Relaxed surfaces of IrCu9Ga2Pt4 (P4/mmm)

Miller indices refer to the conventional cell with roughly a = 7.4 Å, c = 3.7 Å. A slab's termination, or an adsorbate's site, needn't be the most stable one. Unless it was free, the lattice is the bulk crystal's, which may come from another functional.

A (221) slab (36 Cu, 8 Ga, 4 Ir and 16 Pt atoms), relaxed in RPBE:
64
Lattice="10.7517 0 0 5.3033 9.3528 0 0 0 21.0361" pbc="T T F"
Ga 8.096 1.58 7.138
Ga 5.368 6.263 7.138
Cu 12.049 3.947 7.165
Cu 9.434 3.953 7.227
Cu 8.092 6.256 7.227
Cu 13.319 6.26 7.178
Cu 9.376 8.534 7.165
Cu 12.015 8.498 7.178
Cu 14.744 8.589 7.245
Pt 5.477 1.541 7.326
Cu 2.734 1.593 7.289
Pt 10.675 1.588 7.257
Cu 6.728 3.919 7.282
Pt 4.042 4.004 7.326
Ir 10.737 6.255 7.276
Pt 6.647 8.503 7.257
Ir 8.104 4.721 9.347
Ga 5.449 0.037 9.41
Pt 8.051 0.079 9.357
Cu 9.428 2.418 9.43
Ga 2.72 4.722 9.41
Cu 10.738 4.749 9.383
Pt 4.04 6.964 9.357
Cu 6.754 7.008 9.43
Cu 9.428 6.998 9.383
Cu 12.078 7.036 9.386
Cu 0.071 0.042 9.462
Cu 4.119 2.4 9.492
Cu 6.767 2.449 9.502
Pt 12.155 2.489 9.471
Cu 5.468 4.679 9.502
Pt 8.16 9.346 9.471
Cu 8.081 3.214 11.534
Cu 6.782 5.444 11.534
Cu 9.429 5.493 11.544
Cu 6.794 0.884 11.606
Ga 10.829 3.171 11.626
Pt 12.145 5.404 11.565
Cu 4.121 5.474 11.606
Ga 8.1 7.855 11.626
Pt 10.691 7.899 11.565
Cu 13.477 7.851 11.574
Cu 1.47 0.856 11.65
Cu 4.121 0.894 11.653
Pt 9.508 0.929 11.679
Cu 2.81 3.143 11.653
Ir 5.445 3.172 11.689
Pt 5.498 7.813 11.679
Pt 9.506 3.889 13.711
Cu 10.814 6.3 13.747
Pt 8.072 6.351 13.711
Ir 2.811 1.638 13.76
Cu 5.457 1.636 13.809
Cu 4.115 3.94 13.809
Cu 6.82 3.973 13.754
Pt 13.625 6.304 13.78
Pt 12.204 8.742 13.78
Cu 14.859 8.656 13.791
Ga 8.18 1.629 13.898
Cu 10.981 1.632 13.859
Cu 12.252 3.946 13.871
Ga 5.452 6.312 13.898
Cu 6.836 8.747 13.859
Cu 9.475 8.711 13.871

A (221) slab with C added as an adsorbate (1 C, 36 Cu, 8 Ga, 4 Ir and 16 Pt atoms), relaxed in RPBE with the first 32 atoms held:
65
Lattice="10.7517 0 0 5.3033 9.3528 0 0 0 21.0361" pbc="T T F"
Ga 8.096 1.58 5.888
Cu 12.049 3.947 5.915
Ga 5.368 6.263 5.888
Cu 13.319 6.26 5.928
Cu 9.376 8.534 5.915
Cu 12.015 8.498 5.928
Cu 2.734 1.593 6.039
Pt 10.675 1.588 6.007
Cu 6.728 3.919 6.032
Cu 9.434 3.953 5.977
Cu 8.092 6.256 5.977
Ir 10.737 6.255 6.026
Pt 6.647 8.503 6.007
Cu 14.744 8.589 5.995
Pt 5.477 1.541 6.076
Pt 4.042 4.004 6.076
Pt 8.051 0.079 8.107
Ir 8.104 4.721 8.097
Cu 10.738 4.749 8.133
Pt 4.04 6.964 8.107
Cu 9.428 6.998 8.133
Cu 12.078 7.036 8.136
Cu 0.071 0.042 8.212
Ga 5.449 0.037 8.16
Cu 4.119 2.4 8.242
Cu 9.428 2.418 8.18
Pt 12.155 2.489 8.221
Ga 2.72 4.722 8.16
Cu 6.754 7.008 8.18
Pt 8.16 9.346 8.221
Cu 6.767 2.449 8.252
Cu 5.468 4.679 8.252
Cu 8.062 3.207 10.281
Cu 6.766 5.431 10.281
Pt 12.143 5.412 10.296
Cu 9.42 5.487 10.284
Pt 10.697 7.893 10.296
Cu 13.48 7.853 10.319
Cu 1.47 0.856 10.396
Cu 4.112 0.882 10.429
Cu 6.797 0.881 10.355
Pt 9.522 0.935 10.447
Cu 2.796 3.141 10.429
Ir 5.41 3.152 10.45
Ga 10.835 3.167 10.384
Cu 4.119 5.478 10.355
Pt 5.51 7.822 10.447
Ga 8.099 7.864 10.384
Pt 9.49 3.895 12.452
Cu 6.811 3.968 12.505
Pt 8.069 6.334 12.452
Cu 10.809 6.296 12.491
Pt 13.607 6.307 12.53
Cu 14.824 8.636 12.542
Pt 12.198 8.726 12.53
Cu 5.528 1.635 12.584
Ir 2.917 1.699 12.627
Cu 4.149 4.002 12.584
Cu 12.237 4.006 12.6
Cu 9.521 8.669 12.6
Ga 8.164 1.625 12.663
Cu 10.849 1.601 12.711
Ga 5.44 6.3 12.663
Cu 6.744 8.647 12.711
C 1.665 0.97 13.664

A (221) slab with C added as an adsorbate (1 C, 36 Cu, 8 Ga, 4 Ir and 16 Pt atoms), relaxed in RPBE with the first 32 atoms held:
65
Lattice="10.7517 0 0 5.3033 9.3528 0 0 0 21.0361" pbc="T T F"
Ga 8.096 1.58 5.888
Cu 12.049 3.947 5.915
Ga 5.368 6.263 5.888
Cu 13.319 6.26 5.928
Cu 9.376 8.534 5.915
Cu 12.015 8.498 5.928
Cu 2.734 1.593 6.039
Pt 10.675 1.588 6.007
Cu 6.728 3.919 6.032
Cu 9.434 3.953 5.977
Cu 8.092 6.256 5.977
Ir 10.737 6.255 6.026
Pt 6.647 8.503 6.007
Cu 14.744 8.589 5.995
Pt 5.477 1.541 6.076
Pt 4.042 4.004 6.076
Pt 8.051 0.079 8.107
Ir 8.104 4.721 8.097
Cu 10.738 4.749 8.133
Pt 4.04 6.964 8.107
Cu 9.428 6.998 8.133
Cu 12.078 7.036 8.136
Cu 0.071 0.042 8.212
Ga 5.449 0.037 8.16
Cu 4.119 2.4 8.242
Cu 9.428 2.418 8.18
Pt 12.155 2.489 8.221
Ga 2.72 4.722 8.16
Cu 6.754 7.008 8.18
Pt 8.16 9.346 8.221
Cu 6.767 2.449 8.252
Cu 5.468 4.679 8.252
Cu 8.062 3.21 10.279
Cu 6.769 5.436 10.28
Pt 12.149 5.381 10.334
Cu 4.108 5.465 10.349
Cu 9.429 5.496 10.282
Pt 10.697 7.905 10.311
Cu 13.47 7.863 10.312
Cu 1.484 0.846 10.405
Cu 4.147 0.892 10.381
Cu 6.809 0.885 10.351
Cu 2.802 3.11 10.441
Ir 5.417 3.157 10.45
Ga 10.828 3.178 10.372
Pt 5.479 7.806 10.428
Ga 8.101 7.839 10.36
Pt 9.534 0.947 10.458
Pt 9.463 3.907 12.443
Cu 6.8 3.973 12.506
Pt 8.069 6.33 12.455
Cu 10.8 6.331 12.492
Pt 13.632 6.35 12.517
Pt 12.198 8.749 12.537
Cu 14.855 8.678 12.539
Ir 2.854 1.55 12.622
Cu 5.47 1.627 12.561
Ga 8.161 1.641 12.648
Cu 4.138 3.995 12.55
Ga 5.451 6.315 12.648
Cu 6.838 8.679 12.558
Cu 10.932 1.66 12.675
Cu 9.511 8.646 12.656
Cu 12.177 4.147 12.79
C 1.754 2.471 13.665

A (221) slab with C added as an adsorbate (1 C, 36 Cu, 8 Ga, 4 Ir and 16 Pt atoms), relaxed in RPBE with the first 32 atoms held:
65
Lattice="10.7517 0 0 5.3033 9.3528 0 0 0 21.0361" pbc="T T F"
Ga 8.096 1.58 5.888
Cu 12.049 3.947 5.915
Ga 5.368 6.263 5.888
Cu 13.319 6.26 5.928
Cu 9.376 8.534 5.915
Cu 12.015 8.498 5.928
Cu 2.734 1.593 6.039
Pt 10.675 1.588 6.007
Cu 6.728 3.919 6.032
Cu 9.434 3.953 5.977
Cu 8.092 6.256 5.977
Ir 10.737 6.255 6.026
Pt 6.647 8.503 6.007
Cu 14.744 8.589 5.995
Pt 5.477 1.541 6.076
Pt 4.042 4.004 6.076
Pt 8.051 0.079 8.107
Ir 8.104 4.721 8.097
Cu 10.738 4.749 8.133
Pt 4.04 6.964 8.107
Cu 9.428 6.998 8.133
Cu 12.078 7.036 8.136
Cu 0.071 0.042 8.212
Ga 5.449 0.037 8.16
Cu 4.119 2.4 8.242
Cu 9.428 2.418 8.18
Pt 12.155 2.489 8.221
Ga 2.72 4.722 8.16
Cu 6.754 7.008 8.18
Pt 8.16 9.346 8.221
Cu 6.767 2.449 8.252
Cu 5.468 4.679 8.252
Cu 6.788 0.886 10.349
Cu 8.071 3.21 10.282
Cu 6.773 5.438 10.282
Pt 12.154 5.404 10.306
Cu 4.119 5.468 10.349
Cu 9.429 5.493 10.289
Cu 13.473 7.849 10.317
Pt 10.696 7.907 10.306
Cu 1.461 0.851 10.379
Pt 9.504 0.926 10.429
Ir 5.42 3.158 10.43
Ga 10.82 3.179 10.361
Pt 5.493 7.811 10.429
Ga 8.103 7.844 10.361
Cu 4.086 0.902 10.463
Cu 2.8 3.109 10.463
Cu 5.492 1.639 12.542
Pt 9.502 3.895 12.456
Cu 4.135 3.969 12.542
Cu 6.82 3.973 12.489
Pt 8.075 6.345 12.456
Cu 10.817 6.301 12.488
Pt 13.623 6.309 12.525
Pt 12.208 8.738 12.525
Cu 14.854 8.653 12.526
Ga 8.183 1.633 12.646
Cu 10.996 1.641 12.551
Cu 12.237 3.97 12.609
Ga 5.456 6.313 12.646
Cu 9.489 8.686 12.609
Cu 6.851 8.756 12.551
Ir 2.837 1.652 12.968
C 2.963 1.726 14.664

A (221) slab with C added as an adsorbate (1 C, 36 Cu, 8 Ga, 4 Ir and 16 Pt atoms), relaxed in RPBE with the first 32 atoms held:
65
Lattice="10.7517 0 0 5.3033 9.3528 0 0 0 21.0361" pbc="T T F"
Ga 8.096 1.58 5.888
Cu 12.049 3.947 5.915
Ga 5.368 6.263 5.888
Cu 13.319 6.26 5.928
Cu 9.376 8.534 5.915
Cu 12.015 8.498 5.928
Cu 2.734 1.593 6.039
Pt 10.675 1.588 6.007
Cu 6.728 3.919 6.032
Cu 9.434 3.953 5.977
Cu 8.092 6.256 5.977
Ir 10.737 6.255 6.026
Pt 6.647 8.503 6.007
Cu 14.744 8.589 5.995
Pt 5.477 1.541 6.076
Pt 4.042 4.004 6.076
Pt 8.051 0.079 8.107
Ir 8.104 4.721 8.097
Cu 10.738 4.749 8.133
Pt 4.04 6.964 8.107
Cu 9.428 6.998 8.133
Cu 12.078 7.036 8.136
Cu 0.071 0.042 8.212
Ga 5.449 0.037 8.16
Cu 4.119 2.4 8.242
Cu 9.428 2.418 8.18
Pt 12.155 2.489 8.221
Ga 2.72 4.722 8.16
Cu 6.754 7.008 8.18
Pt 8.16 9.346 8.221
Cu 6.767 2.449 8.252
Cu 5.468 4.679 8.252
Cu 8.103 3.221 10.292
Pt 12.154 5.425 10.322
Cu 6.799 5.46 10.292
Cu 9.44 5.5 10.29
Pt 10.714 7.897 10.322
Cu 13.494 7.861 10.323
Cu 4.117 0.838 10.391
Cu 1.473 0.858 10.424
Cu 6.833 0.869 10.36
Pt 9.524 0.934 10.425
Cu 2.76 3.168 10.39
Ga 10.835 3.187 10.368
Cu 4.126 5.515 10.36
Pt 5.51 7.824 10.425
Ga 8.116 7.854 10.368
Ir 5.463 3.183 10.484
C 4.232 2.465 11.738
Pt 9.555 3.916 12.471
Cu 6.915 4.028 12.538
Cu 10.852 6.321 12.518
Pt 13.641 6.348 12.549
Pt 8.12 6.38 12.471
Pt 12.251 8.735 12.549
Cu 10.982 1.646 12.607
Cu 6.849 8.741 12.607
Cu 14.902 8.681 12.557
Ga 8.246 1.648 12.664
Ir 2.839 1.654 12.685
Cu 12.237 4.006 12.681
Ga 5.501 6.36 12.664
Cu 9.521 8.668 12.681
Cu 5.663 1.576 12.788
Cu 4.164 4.148 12.788
